Relaxed point defects in Dy3InSe6 (Pnnm)

Each is one defect in a periodic cell, named by the atoms that it adds and removes. Nearby atoms may have rearranged, and its site needn't be the most stable one. Unless it was free, the lattice is the bulk crystal's, which may come from another functional.

In in place of one Se atom (Dy36In13Se71, charge +2, atomic moments summing to 0.7 μB), loosely relaxed in r2SCAN:
120
Lattice="0 0 11.9841 14.0504 0 0 0 17.2891 0" pbc="T T T"
Dy 3.23 1.843 0.038
Se 12.561 2.082 0.011
Dy 9.862 2.593 0.029
Se 1.58 4.412 -0.001
Se 2.716 8.316 0.019
In 0.009 8.69 0.018
Se 11.353 9.036 0.017
Se 5.676 10.151 0.005
Se 2.561 12.348 0.003
Dy 7.574 12.482 0.011
Se 12.464 12.924 0.006
Se 1.576 15.258 0.019
Se 7.339 15.415 0.046
Dy 6.455 4.984 0.095
Se 9.679 0.396 1.916
Se 4.499 3.665 1.926
Se 4.369 17.004 1.921
Dy 13.513 3.927 2.024
Se 8.575 4.209 1.963
Dy 2.635 6.158 2.013
Dy 10.552 6.849 2.016
Se 13.759 6.847 2.003
In 7.034 8.667 2.029
Se 0.304 10.484 2.016
Dy 3.518 10.505 2.007
Se 8.615 10.681 2.012
Dy 11.423 11.176 2.013
Se 5.433 13.011 2.006
Dy 0.55 13.415 2.005
Se 9.589 13.579 2.004
Se 12.671 15.794 2.006
Se 1.311 1.525 2.059
Se 5.428 6.658 2.094
In 7.048 17.156 2.074
Se 6.726 1.817 3.929
In 14.02 0.003 4.044
Dy 3.506 1.875 3.992
Se 12.467 2.063 4.007
Dy 9.674 2.529 4
Se 1.617 4.392 4.003
Dy 6.481 4.751 4.005
Se 11.478 4.966 3.99
Se 8.394 7.096 3.998
Se 2.708 8.304 4.017
In 0.002 8.648 4.007
Se 11.344 9.002 4.007
Se 5.674 10.167 4.007
Se 2.558 12.36 3.996
Dy 7.575 12.492 4.003
Se 12.471 12.935 4
Dy 4.373 14.758 3.991
Se 1.576 15.277 3.986
Se 7.329 15.427 4.026
Dy 10.544 15.402 4
In 7.015 0.043 5.936
Se 9.729 0.343 5.969
Se 1.356 1.543 5.999
Se 4.47 3.684 6.006
Dy 13.508 3.908 6.006
Se 8.615 4.248 6.002
Dy 2.659 6.149 6.011
Se 5.472 6.586 6.008
Dy 10.536 6.8 6.014
Se 13.752 6.829 6.015
In 7.024 8.631 5.99
Se 0.298 10.476 5.991
Dy 3.512 10.509 5.992
Se 8.607 10.654 6.002
Dy 11.418 11.165 5.989
Se 5.421 13.004 5.985
Dy 0.561 13.413 5.991
Se 9.599 13.555 5.984
Se 12.692 15.76 5.992
Se 4.323 16.933 5.975
Se 7.343 15.39 7.865
In 14.02 0 7.964
Dy 3.515 1.779 7.981
Se 6.732 1.785 7.963
Se 12.476 2.064 7.982
Dy 9.668 2.459 7.98
Se 1.643 4.392 8.032
Dy 6.474 4.73 7.97
Se 2.712 8.32 7.991
In 0.004 8.678 7.988
Se 11.342 9.022 7.989
Se 5.67 10.159 7.988
Se 2.559 12.353 7.996
Dy 7.574 12.474 7.99
Se 12.465 12.925 7.991
Dy 4.356 14.754 7.976
Se 1.566 15.265 7.988
Dy 10.561 15.407 7.985
Se 11.441 4.962 8.059
Se 8.396 7.07 8.054
In 7.11 16.93 9.878
Se 9.79 0.35 10.011
Se 1.316 1.523 9.953
Dy 13.508 3.924 9.975
Dy 2.582 6.226 10.001
Se 5.407 6.581 9.961
Dy 10.602 6.946 9.998
Se 13.751 6.864 9.993
In 6.994 8.634 9.96
Se 0.298 10.481 9.993
Dy 3.522 10.511 9.991
Se 8.6 10.661 9.994
Dy 11.408 11.184 9.989
Se 5.449 13.027 9.981
Dy 0.558 13.409 9.989
Se 9.572 13.586 9.98
Se 12.704 15.754 9.988
Se 4.294 16.906 9.998
Se 4.543 3.54 10.086
Se 8.467 4.077 10.066
In 6.649 2.021 11.253
Se 11.502 5.005 11.972
Se 8.402 7.16 11.981
Dy 4.367 14.74 11.972
Dy 10.554 15.402 11.979
In 13.998 17.241 11.974

In in place of one Dy atom (Dy35In13Se72, charge -2), relaxed in r2SCAN:
120
Lattice="0 0 11.9841 14.0504 0 0 0 17.2891 0" pbc="T T T"
Se 8.394 7.117 0
Se 5.676 10.186 -0.001
Se 2.569 12.346 -0.001
Dy 7.573 12.552 0.001
Se 12.466 12.917 -0.001
Se 1.574 15.242 0.001
In 6.986 0.011 1.992
Se 9.728 0.349 2.004
Dy 13.489 3.882 2.008
Se 8.617 4.284 1.996
Dy 2.655 6.103 1.995
Se 5.472 6.629 1.981
Dy 10.534 6.805 1.997
Se 13.738 6.843 2.008
In 7.035 8.658 1.987
Se 0.289 10.47 1.992
Dy 3.528 10.489 1.994
Se 8.6 10.699 1.997
Dy 11.407 11.167 1.991
Se 5.438 13.004 1.996
Dy 0.547 13.413 2.001
Se 9.598 13.597 1.984
Se 12.691 15.771 1.991
Se 1.273 1.502 2.108
Se 4.477 3.78 2.087
Se 4.328 16.821 2.097
In 14.036 0.027 3.979
Dy 3.516 1.84 3.962
Se 6.72 1.818 4.002
Se 12.413 2.053 4.04
Dy 9.641 2.52 3.992
Se 1.561 4.385 4.002
Dy 6.454 4.773 3.985
Se 11.476 4.971 3.991
Se 8.38 7.132 3.999
Se 2.708 8.288 3.992
In 14.048 8.652 3.992
Se 11.33 9.016 3.995
Se 5.672 10.172 3.997
Se 2.558 12.32 3.996
Dy 7.578 12.545 3.993
Se 12.457 12.907 3.992
Dy 4.364 14.75 4.005
Se 1.545 15.234 4.016
Se 7.357 15.462 3.991
Dy 10.54 15.463 3.987
Se 9.719 0.354 5.987
Se 1.353 1.525 5.988
Se 4.445 3.693 5.989
Dy 13.478 3.892 5.99
Se 8.605 4.273 5.987
Dy 2.639 6.116 5.99
Se 5.441 6.61 5.987
Dy 10.528 6.807 5.992
Se 13.745 6.839 5.991
In 7.023 8.644 5.994
Se 0.287 10.463 5.992
Dy 3.526 10.479 5.991
Se 8.589 10.693 5.995
Dy 11.396 11.166 5.991
Se 5.457 13.006 5.992
Dy 0.539 13.396 5.992
Se 9.6 13.584 5.988
Se 12.679 15.761 5.992
Se 4.312 16.917 5.992
In 7.018 17.261 5.99
Se 12.412 2.054 7.944
In 14.038 0.028 7.991
Dy 3.513 1.84 8.008
Se 6.718 1.818 7.978
Dy 9.64 2.519 7.985
Se 1.562 4.383 7.977
Dy 6.452 4.775 7.992
Se 11.476 4.973 7.987
Se 8.381 7.132 7.984
Se 2.71 8.287 7.986
In -0.001 8.653 7.991
Se 11.331 9.016 7.989
Se 5.671 10.171 7.986
Se 2.559 12.319 7.986
Dy 7.577 12.545 7.993
Se 12.458 12.906 7.992
Dy 4.366 14.752 7.974
Se 1.546 15.233 7.968
Se 7.355 15.461 7.988
Dy 10.541 15.463 7.995
Se 1.276 1.5 9.869
Se 4.478 3.782 9.887
Se 4.327 16.822 9.887
In 6.983 0.012 9.988
Se 9.726 0.35 9.97
Dy 13.489 3.881 9.97
Se 8.617 4.283 9.979
Dy 2.656 6.105 9.985
Se 5.472 6.633 9.997
Dy 10.535 6.802 9.987
Se 13.74 6.842 9.972
In 7.039 8.656 10.005
Se 0.29 10.471 9.99
Dy 3.529 10.489 9.986
Se 8.6 10.699 9.992
Dy 11.408 11.167 9.99
Se 5.438 13.003 9.988
Dy 0.547 13.414 9.982
Se 9.598 13.596 9.991
Se 12.69 15.771 9.991
In 0.132 0.079 11.979
Se 6.866 1.839 11.981
In 3.495 1.852 11.977
Se 12.49 2.036 11.981
Dy 9.686 2.521 11.983
Se 1.521 4.455 11.979
Dy 6.455 4.736 11.98
Se 11.49 4.959 11.982
Se 2.716 8.3 11.982
In 0.008 8.634 11.982
Se 11.338 9.009 11.983
Dy 4.391 14.809 11.98
Se 7.328 15.473 11.981
Dy 10.56 15.482 11.982

In in place of one Dy atom (Dy35In13Se72, charge -1, atomic moments summing to 0.7 μB), relaxed in r2SCAN:
120
Lattice="0 0 11.9841 14.0504 0 0 0 17.2891 0" pbc="T T T"
Dy 7.563 12.541 -0.001
Se 1.57 15.251 0
In 6.994 0.014 1.986
Se 9.742 0.342 2.008
Se 4.466 3.732 2.005
Dy 13.483 3.896 2.013
Se 8.63 4.277 2
Dy 2.656 6.135 1.997
Se 5.468 6.6 1.991
Dy 10.527 6.8 1.998
Se 13.75 6.843 2.006
In 7.025 8.647 2
Se 0.293 10.468 1.995
Dy 3.524 10.503 1.992
Se 8.591 10.691 1.996
Dy 11.4 11.162 1.994
Se 5.436 13.015 1.993
Dy 0.547 13.407 1.996
Se 9.59 13.586 1.988
Se 12.688 15.759 1.992
Se 1.297 1.515 2.056
Se 4.325 16.872 2.054
In 14.037 0.001 4.002
Dy 3.523 1.832 3.965
Se 6.732 1.824 3.999
Se 12.46 2.05 4.019
Dy 9.663 2.507 3.992
Se 1.587 4.391 3.993
Dy 6.478 4.756 3.992
Se 11.487 4.958 3.995
Se 8.383 7.121 3.999
Se 2.713 8.293 3.991
In 14.046 8.654 3.995
Se 11.33 9.008 3.995
Se 5.669 10.17 3.993
Se 2.56 12.335 3.994
Dy 7.571 12.539 3.994
Se 12.456 12.91 3.992
Dy 4.378 14.777 3.989
Se 1.557 15.238 4.004
Se 7.348 15.466 3.99
Dy 10.527 15.451 3.986
Se 9.734 0.356 5.989
Se 1.366 1.527 5.989
Se 4.458 3.69 5.992
Dy 13.505 3.895 5.99
Se 8.62 4.267 5.987
Dy 2.652 6.127 5.991
Se 5.457 6.598 5.987
Dy 10.532 6.804 5.992
Se 13.755 6.835 5.991
In 7.022 8.645 5.995
Se 0.29 10.467 5.992
Dy 3.524 10.495 5.99
Se 8.588 10.69 5.994
Dy 11.395 11.163 5.99
Se 5.446 13.017 5.991
Dy 0.545 13.396 5.991
Se 9.593 13.583 5.987
Se 12.687 15.76 5.991
Se 4.316 16.93 5.992
In 7.022 17.273 5.988
In 14.038 0.002 7.978
Dy 3.522 1.83 8.012
Se 6.732 1.822 7.979
Se 12.459 2.05 7.962
Dy 9.663 2.508 7.99
Se 1.587 4.391 7.986
Dy 6.478 4.754 7.985
Se 11.487 4.958 7.985
Se 8.383 7.121 7.983
Se 2.713 8.292 7.988
In 14.046 8.654 7.988
Se 11.33 9.009 7.988
Se 5.669 10.17 7.987
Se 2.559 12.334 7.987
Dy 7.57 12.54 7.99
Se 12.456 12.908 7.989
Dy 4.378 14.776 7.987
Se 1.557 15.237 7.979
Dy 10.527 15.449 7.995
Se 7.351 15.469 7.986
Se 1.301 1.513 9.924
Se 4.328 16.871 9.925
In 6.996 0.014 9.993
Se 9.742 0.341 9.965
Se 4.466 3.73 9.977
Dy 13.485 3.895 9.966
Se 8.629 4.278 9.976
Dy 2.656 6.135 9.985
Se 5.468 6.601 9.983
Dy 10.527 6.8 9.986
Se 13.75 6.842 9.976
In 7.027 8.646 9.99
Se 0.292 10.469 9.988
Dy 3.524 10.502 9.987
Se 8.591 10.69 9.99
Dy 11.4 11.162 9.987
Se 5.435 13.014 9.989
Dy 0.546 13.407 9.986
Se 9.589 13.585 9.986
Se 12.688 15.758 9.988
In 0.015 0.007 11.982
Se 6.874 1.834 11.982
In 3.236 2.067 11.983
Se 12.493 2.051 11.98
Dy 9.685 2.511 11.981
Se 1.513 4.447 11.982
Dy 6.475 4.727 11.979
Se 11.492 4.96 11.982
Se 8.383 7.112 11.983
Se 2.715 8.302 11.982
In -0.001 8.647 11.983
Se 11.334 9.003 11.983
Se 5.668 10.171 11.982
Se 2.565 12.354 11.982
Se 12.458 12.911 11.983
Dy 4.387 14.824 11.979
Se 7.337 15.473 11.981
Dy 10.535 15.456 11.982
